Relaxed structures from a DFT study of interstitial Sc in Si (Fd-3m)

They can include metastable forms, forms that only their symmetry keeps from distorting, and reference structures, such as a clean host or a free molecule. Many lattices were held, and may come from another functional. Learned potentials proposed many of the starting structures, and made any amorphous part.

A supercell with the defect (1 Sc and 216 Si atoms, charge +1), relaxed in HSE06:
217
Lattice="16.3327 0 0 0 0 16.3327 0 -16.3327 0" pbc="T T T"
Si 6.121 -15.651 0.68
Si 0.714 -15.628 0.705
Si 3.413 -12.923 0.683
Si 8.824 -12.907 0.666
Si 14.314 -12.899 0.703
Si 0.687 -10.199 0.683
Si 6.122 -10.202 0.68
Si 11.569 -10.206 0.68
Si 3.409 -7.489 0.679
Si 8.845 -7.487 0.683
Si 14.293 -7.489 0.68
Si 0.704 -4.785 0.666
Si 6.124 -4.766 0.683
Si 11.555 -4.773 0.695
Si 8.837 -2.054 0.695
Si 3.406 -2.042 0.68
Si 11.495 -15.504 0.753
Si 14.443 -2.111 0.753
Si 4.767 -14.29 2.045
Si 15.656 -14.287 2.045
Si 2.042 -11.568 2.041
Si 7.475 -11.558 2.046
Si 12.932 -11.554 2.048
Si 4.762 -8.848 2.044
Si 10.207 -8.847 2.042
Si 15.654 -8.845 2.044
Si 2.052 -6.136 2.046
Si 7.483 -6.127 2.043
Si 12.932 -6.135 2.042
Si 4.764 -3.404 2.042
Si 10.202 -3.407 2.048
Si 2.058 -0.679 2.05
Si 7.474 -0.679 2.043
Si 10.129 -14.216 2.12
Si 15.726 -3.479 2.119
Si 12.91 -0.699 2.053
Si 3.414 -15.651 3.413
Si 8.819 -15.666 3.431
Si 14.291 -15.654 3.398
Si 0.683 -12.928 3.407
Si 6.122 -12.928 3.405
Si 11.584 -12.907 3.425
Si 3.402 -10.209 3.404
Si 8.846 -10.206 3.403
Si 14.294 -10.199 3.411
Si 0.682 -7.489 3.404
Si 6.123 -7.487 3.404
Si 11.567 -7.487 3.405
Si 3.405 -4.765 3.403
Si 8.84 -4.77 3.409
Si 14.277 -4.791 3.431
Si 11.555 -2.055 3.413
Si 0.704 -2.027 3.425
Si 6.124 -2.044 3.405
Si 2.044 -14.29 4.766
Si 7.471 -14.286 4.779
Si 12.932 -14.295 4.768
Si 4.763 -11.568 4.766
Si 10.204 -11.558 4.775
Si 15.653 -11.567 4.765
Si 2.043 -8.848 4.765
Si 7.484 -8.847 4.765
Si 12.93 -8.843 4.767
Si 4.764 -6.127 4.765
Si 10.206 -6.127 4.766
Si 15.658 -6.139 4.778
Si 2.052 -3.408 4.775
Si 7.483 -3.404 4.766
Si 12.932 -3.402 4.775
Si 4.769 -0.681 4.769
Si 10.207 -0.679 4.775
Si 15.649 -0.68 4.77
Si 0.682 -15.65 6.123
Si 6.118 -15.652 6.132
Si 11.57 -15.651 6.128
Si 3.403 -12.929 6.126
Si 8.845 -12.928 6.127
Si 14.294 -12.93 6.123
Si 0.682 -10.208 6.126
Si 6.124 -10.208 6.125
Si 11.57 -10.202 6.128
Si 3.403 -7.487 6.125
Si 8.846 -7.487 6.126
Si 14.291 -7.492 6.132
Si 0.682 -4.765 6.127
Si 6.123 -4.766 6.126
Si 11.567 -4.766 6.126
Si 3.408 -2.04 6.128
Si 8.845 -2.044 6.126
Si 14.293 -2.041 6.128
Si 4.76 -14.289 7.489
Si 10.205 -14.289 7.483
Si 15.654 -14.29 7.483
Si 2.043 -11.568 7.486
Si 7.483 -11.568 7.487
Si 12.931 -11.566 7.48
Si 4.764 -8.848 7.486
Si 10.205 -8.847 7.487
Si 15.654 -8.85 7.489
Si 2.043 -6.127 7.487
Si 7.485 -6.127 7.486
Si 12.93 -6.129 7.481
Si 4.762 -3.406 7.487
Si 10.207 -3.404 7.485
Si 15.654 -3.406 7.484
Si 2.044 -0.68 7.481
Si 7.481 -0.681 7.48
Si 12.93 -0.682 7.483
Si 3.405 -15.654 8.845
Si 8.836 -15.65 8.836
Si 14.292 -15.652 8.84
Si 0.681 -12.93 8.844
Si 6.123 -12.929 8.846
Si 11.566 -12.922 8.836
Si 3.403 -10.208 8.847
Si 8.845 -10.208 8.847
Si 14.289 -10.206 8.846
Si 0.681 -7.488 8.847
Si 6.124 -7.487 8.847
Si 11.571 -7.489 8.84
Si 3.401 -4.766 8.848
Si 8.846 -4.764 8.844
Si 14.293 -4.773 8.836
Si 0.688 -2.044 8.837
Si 6.122 -2.04 8.842
Si 11.569 -2.042 8.843
Si 2.048 -14.287 10.201
Si 7.483 -14.29 10.205
Si 12.93 -14.282 10.191
Si 4.763 -11.568 10.207
Si 10.208 -11.568 10.207
Si 15.656 -11.563 10.202
Si 2.043 -8.848 10.207
Si 7.484 -8.848 10.207
Si 12.93 -8.842 10.206
Si 4.763 -6.127 10.207
Si 10.203 -6.136 10.197
Si 15.653 -6.126 10.206
Si 2.042 -3.401 10.207
Si 7.475 -3.408 10.198
Si 12.932 -3.41 10.192
Si 4.768 -0.68 10.205
Si 10.199 -0.679 10.191
Si 15.662 -0.681 10.192
Si 11.544 -15.627 11.534
Si 11.584 -4.785 11.546
Si 14.315 -2.064 11.535
Si 8.825 -2.027 11.546
Si 0.698 -15.666 11.552
Si 6.126 -15.65 11.567
Si 3.405 -12.93 11.568
Si 8.842 -12.927 11.566
Si 14.277 -12.914 11.552
Si 0.681 -10.206 11.569
Si 6.123 -10.208 11.567
Si 11.566 -10.199 11.562
Si 3.402 -7.487 11.568
Si 8.845 -7.488 11.567
Si 14.294 -7.484 11.568
Si 0.683 -4.767 11.566
Si 6.122 -4.765 11.568
Si 3.412 -2.044 11.562
Si 12.904 -0.704 12.798
Si 4.766 -14.29 12.928
Si 10.204 -14.286 12.925
Si 15.707 -14.236 12.875
Si 2.048 -11.563 12.926
Si 7.484 -11.566 12.929
Si 12.93 -11.553 12.921
Si 4.761 -8.85 12.928
Si 10.205 -8.844 12.928
Si 15.654 -8.844 12.928
Si 2.044 -6.126 12.929
Si 7.472 -6.139 12.925
Si 12.932 -6.129 12.933
Si 10.132 -3.478 12.857
Si 4.766 -3.406 12.928
Si 15.658 -3.406 12.924
Si 2.058 -0.681 12.921
Si 7.48 -0.68 12.932
Si 11.498 -2.109 14.14
Si 14.367 -15.581 14.212
Si 3.409 -15.652 14.29
Si 8.85 -15.653 14.29
Si 0.697 -12.914 14.306
Si 6.126 -12.93 14.288
Si 11.547 -12.899 14.267
Si 3.404 -10.206 14.293
Si 8.839 -10.198 14.288
Si 14.292 -10.202 14.29
Si 0.681 -7.484 14.289
Si 6.118 -7.492 14.291
Si 11.57 -7.489 14.289
Si 3.413 -4.773 14.289
Si 8.82 -4.79 14.305
Si 14.291 -4.759 14.291
Si 0.713 -2.063 14.267
Si 6.122 -2.041 14.289
Si 10.201 -11.554 15.65
Si 2.057 -3.41 15.65
Sc 12.95 -0.661 15.632
Si 2.058 -14.283 15.653
Si 7.481 -14.295 15.65
Si 12.905 -14.166 15.677
Si 4.769 -11.566 15.651
Si 15.66 -11.554 15.652
Si 2.044 -8.842 15.652
Si 7.483 -8.842 15.652
Si 12.93 -8.844 15.652
Si 4.768 -6.128 15.652
Si 10.208 -6.135 15.651
Si 15.649 -6.129 15.651
Si 7.475 -3.402 15.651
Si 12.91 -3.414 15.673
Si 4.767 -0.682 15.652
Si 10.195 -0.698 15.672
Si 15.782 -0.705 15.679
